Relaxed point defects in GaFe3Ni4 (P4/mmm)

Each is one defect in a periodic cell, named by the atoms that it adds and removes. Nearby atoms may have rearranged, and its site needn't be the most stable one. Unless it was free, the lattice is the bulk crystal's, which may come from another functional.

One Fe vacancy (Fe23Ga8Ni32, net moment 86.3 μB), relaxed in r2SCAN:
63
Lattice="0 7.266 -6.9197 7.266 0 -6.9197 0 -7.266 -6.9197" pbc="T T T"
Fe 7.258 -0.008 -17.286
Ni 5.461 -3.632 -15.536
Ni 3.633 -1.805 -15.536
Ni 5.438 0 -15.536
Ni 7.262 1.816 -15.542
Ni 5.438 3.633 -15.536
Fe 5.469 -5.449 -13.839
Ga 3.636 -3.63 -13.839
Fe 1.816 -1.797 -13.839
Fe 5.449 -1.816 -13.839
Ga 7.263 -0.003 -13.839
Ga 3.544 0.089 -13.839
Fe 5.43 1.816 -13.839
Ga 7.263 3.636 -13.839
Ni 5.461 -3.632 -12.143
Ni 3.633 -1.805 -12.143
Ni 1.816 0.002 -12.098
Ni 5.438 0 -12.143
Ni 0.002 1.816 -12.098
Ni 3.631 1.816 -12.098
Ni 7.262 1.816 -12.137
Ni 1.816 3.631 -12.098
Ni 5.438 3.633 -12.143
Fe 5.449 -5.449 -10.38
Fe 3.641 -3.625 -10.393
Fe 7.258 -3.625 -10.367
Fe 1.816 -1.816 -10.38
Fe 5.449 -1.816 -10.38
Fe 3.641 -0.008 -10.367
Fe 7.258 -0.008 -10.393
Fe 1.816 1.816 -10.374
Fe 5.449 1.816 -10.38
Fe 3.641 3.641 -10.367
Fe 7.258 3.641 -10.393
Fe 5.449 5.449 -10.38
Fe 3.641 7.258 -10.393
Ni 3.631 -5.449 -8.661
Ni 1.816 -3.635 -8.661
Ni 0 -1.828 -8.616
Ni 3.633 -1.828 -8.616
Ni 1.816 -0.004 -8.622
Ni 5.461 0 -8.616
Ni 3.637 1.816 -8.622
Ni 1.816 3.637 -8.622
Ni 0 5.461 -8.616
Ga 0.089 -7.177 -6.92
Ga 0.089 -3.722 -6.92
Ga 3.544 -3.722 -6.92
Fe 1.816 -1.836 -6.92
Fe 5.449 -1.816 -6.92
Ga 3.636 -0.003 -6.92
Fe 1.816 1.816 -6.92
Ni 0 -1.828 -5.223
Ni 3.633 -1.828 -5.223
Ni 1.816 -0.004 -5.217
Ni 5.461 0 -5.223
Ni 3.637 1.816 -5.217
Ni 1.816 3.637 -5.217
Ni 0 5.461 -5.223
Fe 1.816 -1.816 -3.46
Fe 1.816 1.816 -3.465
Ni 1.816 0.002 -1.741
Ni 0.002 1.816 -1.741
